Relaxed surfaces of Bi8Se9 (R-3m)

Miller indices refer to the conventional cell with roughly a = 4.2 Å, c = 102.7 Å. A slab's termination, or an adsorbate's site, needn't be the most stable one. Unless it was free, the lattice is the bulk crystal's, which may come from another functional.

A (0 1 -1 17) slab (48 Bi and 54 Se atoms), relaxed in RPBE with the first 62 atoms held:
102
Lattice="8.3859 0 0 2.0965 39.3571 0 0 0 21.2358" pbc="T T F"
Se 4.193 1.674 5.834
Se 8.386 1.674 5.834
Se 2.096 13.188 5.835
Se 6.289 13.188 5.835
Bi 2.096 23.002 6.205
Bi 6.289 23.002 6.205
Se 4.193 24.889 6.203
Se 8.386 24.889 6.203
Bi 2.096 27.821 6.167
Bi 6.289 27.821 6.167
Bi 4.193 11.44 6.269
Bi 8.386 11.44 6.269
Bi 2.096 18.372 6.326
Bi 6.289 18.372 6.326
Se 4.193 20.646 6.328
Se 8.386 20.646 6.328
Bi 4.193 39.316 6.293
Bi 8.386 39.316 6.293
Bi 4.193 6.835 6.411
Bi 8.386 6.835 6.411
Se 2.096 8.928 6.357
Se 6.289 8.928 6.357
Se 4.193 16.454 6.386
Se 8.386 16.454 6.386
Bi 4.193 34.732 6.434
Bi 8.386 34.732 6.434
Se 2.096 4.834 6.528
Se 6.289 4.834 6.528
Se 2.096 32.688 6.525
Se 6.289 32.688 6.525
Se 2.096 36.777 6.461
Se 6.289 36.777 6.461
Bi 4.193 29.948 6.605
Bi 8.386 29.948 6.605
Se 4.193 11.319 9.126
Se 8.386 11.319 9.126
Se 2.096 22.812 9.075
Se 6.289 22.812 9.075
Se 4.193 39.186 9.179
Se 8.386 39.186 9.179
Bi 2.096 9.359 9.344
Bi 6.289 9.359 9.344
Bi 4.193 16.286 9.333
Bi 8.386 16.286 9.333
Se 2.096 18.58 9.32
Se 6.289 18.58 9.32
Bi 4.193 20.822 9.275
Bi 8.386 20.822 9.275
Bi 2.096 27.856 9.329
Bi 6.289 27.856 9.329
Bi 2.096 4.806 9.392
Bi 6.289 4.806 9.392
Se 4.193 7.083 9.368
Se 8.386 7.083 9.368
Bi 4.193 25.667 9.407
Bi 8.386 25.667 9.407
Se 4.193 34.942 9.416
Se 8.386 34.942 9.416
Bi 2.096 37.237 9.403
Bi 6.289 37.237 9.403
Bi 2.096 32.701 9.461
Bi 6.289 32.701 9.461
Se 2.097 14.337 9.624
Se 6.29 14.338 9.625
Se 4.193 30.628 9.557
Se 8.386 30.628 9.557
Se 4.193 2.834 9.7
Se 8.386 2.834 9.7
Bi 2.096 23.563 12.12
Bi 6.289 23.561 12.131
Se 2.096 9.355 12.202
Se 6.289 9.355 12.202
Se 4.193 20.851 12.209
Se 8.386 20.852 12.209
Bi 4.193 7.349 12.325
Bi 8.386 7.349 12.324
Se 4.192 16.76 12.277
Se 8.387 16.759 12.276
Bi 2.096 18.797 12.298
Bi 6.289 18.801 12.301
Se 2.096 5.264 12.378
Se 6.29 5.265 12.379
Se 2.097 32.839 12.394
Se 6.29 32.838 12.394
Bi 4.193 35.13 12.415
Bi 8.386 35.13 12.415
Se 2.096 37.048 12.354
Se 6.289 37.047 12.355
Bi 4.193 2.751 12.546
Bi 8.386 2.751 12.546
Bi 2.096 14.232 12.504
Bi 6.289 14.231 12.506
Se 2.097 28.593 12.501
Se 6.29 28.594 12.504
Bi 4.193 30.476 12.463
Bi 8.386 30.476 12.463
Bi 4.192 25.685 12.57
Bi 8.386 25.686 12.57
Se 2.097 0.999 12.971
Se 6.29 0.999 12.971
Se 4.193 12.513 12.955
Se 8.385 12.513 12.955

A (0001) slab (8 Bi and 9 Se atoms), relaxed in r2SCAN+D4 with the first 11 atoms held:
17
Lattice="4.193 0 0 -2.0965 3.6312 0 0 0 45.1769" pbc="T T F"
Bi 0 0 12.558
Se 2.096 1.21 14.109
Bi 0 2.421 16.85
Bi 0 0 18.615
Se 2.096 1.21 21.356
Bi 0 2.421 22.907
Se 0 0 24.79
Bi 2.096 1.21 26.719
Se 0 2.421 28.235
Se 0 0 31.068
Bi 2.096 1.21 32.593
Se 0 0 7.231
Bi 2.096 1.21 8.745
Se 0 2.421 10.674
Se 0 2.421 34.503
Bi 0 0 36.427
Se 2.096 1.21 37.947

A (01-15) slab (40 Bi and 45 Se atoms), relaxed in r2SCAN+D4:
85
Lattice="4.193 0 0 2.0965 34.091 0 0 0 33.6143" pbc="T T F"
Se 2.096 11.824 7.343
Bi 4.193 10.244 8.108
Se 2.096 2.172 8.216
Se 4.193 26.197 8.492
Bi 4.193 0.567 8.923
Se 2.096 7.919 9.218
Bi 4.193 16.888 9.207
Bi 2.096 24.593 9.175
Bi 2.096 14.819 9.802
Se 4.193 32.189 9.798
Se 4.193 22.102 9.955
Bi 4.193 5.975 10.189
Se 4.193 11.194 10.716
Bi 2.096 30.263 10.695
Bi 2.096 20.201 10.76
Se 2.096 4.295 11.274
Se 4.193 28.399 11.535
Se 4.193 1.279 11.603
Bi 2.096 9.445 11.604
Se 4.193 18.291 11.64
Se 2.096 25.211 11.882
Bi 4.193 33.584 12.325
Se 4.193 7.389 12.633
Bi 4.193 23.401 12.575
Bi 2.096 15.536 12.75
Se 2.096 31.415 13.188
Se 2.096 21.193 13.337
Bi 4.193 13.521 13.542
Bi 2.096 5.428 13.798
Bi 4.193 29.307 14.13
Se 2.096 10.689 14.403
Bi 4.193 19.186 14.573
Se 4.193 3.753 14.815
Se 2.096 27.579 15.03
Se 2.096 0.597 15.091
Se 4.193 24.447 15.344
Bi 4.193 9.03 15.357
Se 2.096 17.544 15.555
Bi 2.096 33.037 16.025
Bi 4.193 14.774 16.313
Bi 2.096 22.786 16.257
Se 2.096 7.025 16.5
Se 4.193 30.868 16.807
Se 4.193 20.62 17.114
Bi 2.096 12.871 17.301
Bi 4.193 4.858 17.357
Bi 2.096 28.699 17.59
Se 4.193 10.101 18.059
Se 2.096 3.198 18.27
Bi 2.096 18.615 18.257
Se 4.193 27.048 18.523
Se 4.193 0.066 18.584
Se 2.096 23.892 18.799
Bi 2.096 8.459 19.041
Se 4.193 16.956 19.211
Bi 4.193 32.428 19.485
Bi 4.193 22.216 19.816
Bi 2.096 14.123 20.072
Se 4.193 6.452 20.277
Se 2.096 30.321 20.426
Bi 4.193 12.109 20.864
Bi 2.096 4.244 21.039
Se 2.096 20.256 20.982
Bi 4.193 28.152 21.289
Se 4.193 2.434 21.732
Se 2.096 9.354 21.974
Bi 4.193 18.2 22.01
Se 2.096 26.366 22.011
Se 4.193 33.337 22.079
Se 4.193 23.349 22.34
Bi 4.193 7.444 22.854
Se 2.096 16.451 22.898
Bi 2.096 31.472 22.919
Bi 2.096 21.67 23.426
Se 2.096 5.543 23.659
Bi 4.193 12.826 23.812
Se 4.193 29.547 23.816
Bi 4.193 3.051 24.439
Bi 2.096 10.757 24.407
Se 4.193 19.726 24.396
Bi 2.096 27.078 24.692
Se 2.096 1.448 25.122
Se 4.193 25.472 25.398
Bi 2.096 17.401 25.507
Se 4.193 15.82 26.271

A (1 0 -1 13) slab (48 Bi and 54 Se atoms), relaxed in r2SCAN+D4:
102
Lattice="4.193 0 0 -2.0965 37.0563 0 0 0 38.7214" pbc="T T F"
Se 0 11.839 7.271
Se 0 22.756 7.625
Se 0 33.675 7.889
Bi 2.096 10.827 8.676
Bi 2.096 21.764 9.046
Bi 2.096 32.687 9.314
Bi 2.096 5.922 10.106
Se 2.096 12.874 10.536
Bi 0 3.857 10.64
Se 0 9.244 10.802
Se 2.096 23.861 10.858
Se 2.096 34.784 11.12
Se 0 20.253 11.233
Se 0 31.189 11.523
Bi 0 11.818 12.165
Bi 2.096 8.001 12.438
Bi 0 22.823 12.479
Bi 0 33.742 12.744
Bi 2.096 19.2 13.062
Bi 2.096 30.125 13.367
Bi 0 4.128 13.643
Se 0 14.403 13.742
Se 0 25.375 14.117
Se 2.096 10.789 14.166
Se 0 7.131 14.364
Se 2.096 21.566 14.442
Se 0 36.274 14.439
Se 2.096 32.512 14.716
Se 0 18.12 14.811
Bi 2.096 2.519 15.056
Se 0 29.082 15.118
Bi 2.096 13.541 15.402
Bi 2.096 24.582 15.82
Bi 0 9.49 15.925
Bi 2.096 35.44 16.161
Bi 0 20.332 16.429
Bi 0 31.302 16.74
Bi 2.096 5.078 16.782
Se 2.096 15.927 17.063
Se 0 12.24 17.426
Se 2.096 26.857 17.385
Se 0 0.724 17.674
Se 2.096 8.613 17.705
Se 0 23.199 17.727
Se 0 34.177 18.049
Se 2.096 19.511 18.159
Se 2.096 30.449 18.439
Bi 0 4.056 18.695
Bi 0 15.008 18.738
Bi 0 25.892 19.133
Bi 2.096 11.084 19.232
Bi 0 36.816 19.489
Bi 2.096 22.008 19.588
Bi 0 6.788 20.026
Bi 2.096 32.892 19.984
Se 0 17.451 20.282
Se 0 28.389 20.563
Se 2.096 13.723 20.673
Se 2.096 2.231 21.017
Se 0 10.12 21.047
Se 2.096 24.7 20.995
Se 0 21.043 21.337
Se 2.096 35.659 21.295
Se 0 31.973 21.658
Bi 2.096 5.765 21.939
Bi 2.096 16.598 21.982
Bi 2.096 27.568 22.292
Bi 0 12.46 22.56
Bi 0 1.353 22.797
Bi 0 23.318 22.901
Bi 0 34.359 23.32
Se 2.096 18.818 23.603
Bi 2.096 8.325 23.665
Se 2.096 29.78 23.911
Se 0 15.387 24.006
Se 2.096 11.626 24.283
Se 0 26.334 24.28
Se 0 3.712 24.358
Se 2.096 0.055 24.555
Se 2.096 22.525 24.605
Se 2.096 33.496 24.979
Bi 0 6.716 25.079
Bi 0 17.775 25.355
Bi 0 28.7 25.66
Bi 2.096 14.158 25.977
Bi 2.096 25.077 26.242
Bi 2.096 2.842 26.283
Bi 2.096 36.082 26.556
Se 2.096 16.711 27.199
Se 2.096 27.647 27.488
Se 0 13.116 27.602
Se 0 1.599 27.92
Se 0 24.039 27.863
Bi 0 6.987 28.082
Se 0 35.026 28.185
Bi 2.096 4.921 28.615
Bi 0 15.213 29.408
Bi 0 26.136 29.675
Bi 2.096 0.017 30.045
Se 2.096 14.224 30.833
Se 2.096 25.144 31.097
Se 2.096 36.061 31.451

A (01-18) slab (24 Bi and 27 Se atoms), relaxed in r2SCAN+D4 with the first 21 atoms held:
51
Lattice="4.193 0 0 0 34.919 0 0 0 25.2581" pbc="T T F"
Se 2.096 19.83 10.719
Se 0 32.89 10.709
Bi 0 7.885 11.05
Se 2.096 29.832 11.086
Se 2.096 4.915 11.453
Bi 0 18.038 11.461
Bi 0 28.031 11.826
Se 2.096 15.849 12.089
Bi 0 3.09 12.186
Se 2.096 25.856 12.458
Bi 0 13.704 12.73
Se 2.096 0.945 12.827
Bi 0 23.681 13.09
Se 2.096 11.878 13.463
Bi 0 33.675 13.455
Se 2.096 21.88 13.83
Bi 0 8.909 13.866
Se 0 18.823 14.208
Se 2.096 31.883 14.197
Bi 2.096 6.878 14.539
Se 0 28.825 14.575
Se 0 20.862 7.343
Se 0 30.9 7.737
Bi 2.096 19.245 7.999
Se 0 6.048 8.194
Bi 2.096 29.258 8.378
Bi 2.096 4.354 8.755
Se 0 16.795 8.778
Se 0 26.835 9.132
Bi 2.096 14.847 9.331
Se 0 2.02 9.666
Bi 2.096 24.856 9.722
Se 0 12.934 10.002
Bi 2.096 34.729 10.139
Se 0 22.982 10.388
Bi 2.096 9.973 10.66
Bi 2.096 16.962 14.832
Se 0 3.985 15.196
Bi 2.096 26.92 15.201
Se 0 14.833 15.434
Bi 2.096 1.925 15.753
Se 0 24.942 15.787
Se 0 0.012 16.188
Bi 2.096 12.478 16.168
Bi 2.096 22.505 16.534
Se 0 10.719 16.642
Bi 2.096 32.465 16.927
Se 0 20.873 17.193
Bi 2.096 7.149 17.507
Se 0 30.868 17.617
Bi 0 4.974 17.737

A (1 1 -2 30) slab (48 Bi and 54 Se atoms), relaxed in r2SCAN+D4 with the first 40 atoms held:
102
Lattice="7.2624 0 0 2.4208 39.5613 0 0 0 25.2778" pbc="T T F"
Bi 1.21 3.272 10.543
Bi 4.842 31.272 10.735
Bi 7.262 7.616 10.786
Bi 6.052 19.725 10.936
Bi 3.631 35.63 10.987
Bi 4.842 24.069 11.179
Bi 6.052 12.366 11.282
Se 7.262 0.875 11.518
Se 6.052 4.908 11.566
Se 4.842 8.931 11.608
Se 3.631 28.867 11.705
Se 2.421 32.895 11.75
Se 8.473 36.923 11.795
Se 4.842 17.299 11.892
Se 3.631 21.322 11.934
Se 2.421 25.354 11.982
Bi 3.631 13.863 12.218
Bi 4.842 2.161 12.321
Bi 8.473 30.161 12.513
Bi 3.631 6.505 12.564
Bi 2.421 18.614 12.714
Bi 7.262 34.519 12.764
Bi 8.473 22.958 12.956
Bi 2.421 11.255 13.06
Se 2.421 3.797 13.344
Se 6.052 39.325 13.296
Se 1.21 7.82 13.385
Se 7.262 27.756 13.483
Se 6.052 31.784 13.528
Se 4.842 35.812 13.573
Se 1.21 16.188 13.67
Se 7.262 20.211 13.712
Se 6.052 24.243 13.76
Bi 7.262 12.752 13.996
Bi 1.21 1.05 14.099
Bi 7.262 5.394 14.342
Bi 4.842 29.05 14.291
Bi 6.052 17.503 14.492
Bi 3.631 33.408 14.542
Bi 4.842 21.847 14.734
Bi 6.327 13.721 7.315
Bi 7.283 9.93 7.547
Bi 3.398 37.903 7.783
Se 6.115 7.539 7.964
Se 5.03 11.373 7.967
Bi 4.631 26.323 7.964
Se 7.262 3.123 8.101
Se 2.488 35.392 8.151
Se 3.631 31.122 8.336
Se 3.72 23.809 8.362
Se 8.395 39.102 8.396
Bi 4.483 15.778 8.529
Se 4.794 19.459 8.507
Se 2.364 27.515 8.576
Bi 5.017 4.287 8.864
Bi 3.699 8.669 9.14
Bi 8.645 32.34 9.193
Bi 2.586 20.738 9.283
Bi 7.361 36.719 9.292
Bi 2.671 13.523 9.359
Bi 8.583 25.139 9.474
Se 3.583 2.068 9.579
Se 2.489 6.257 9.808
Se 7.229 30.056 9.779
Se 1.192 10.115 10.01
Bi 7.147 14.907 10.03
Se 1.227 18.441 10.069
Se 4.795 38.07 10.143
Se 6.07 34.026 10.204
Se 6.024 26.497 10.325
Se 7.283 22.441 10.388
Se 6.031 2.677 14.89
Se 2.449 38.183 14.952
Se 3.678 26.61 15.135
Se 2.403 30.654 15.074
Se 4.825 6.677 15.209
Bi 6.167 10.211 15.248
Se 4.86 15.003 15.267
Se 3.563 18.861 15.47
Se 8.506 34.624 15.499
Se 2.469 23.05 15.699
Bi 7.153 39.541 15.804
Bi 3.381 11.595 15.919
Bi 3.466 4.38 15.994
Bi 8.374 27.961 15.986
Bi 2.353 16.449 16.138
Bi 7.09 32.34 16.085
Bi 8.297 20.831 16.414
Bi 1.569 9.341 16.748
Se 6.109 37.165 16.702
Se 1.258 5.659 16.771
Se 2.332 1.309 16.916
Se 7.34 25.578 16.882
Se 4.842 33.557 16.942
Se 5.985 29.288 17.127
Se 6.052 21.996 17.177
Se 1.022 13.745 17.311
Se 7.199 17.58 17.314
Bi 3.842 38.356 17.314
Bi 5.075 26.776 17.494
Bi 6.032 15.188 17.731
Bi 6.987 11.397 17.963
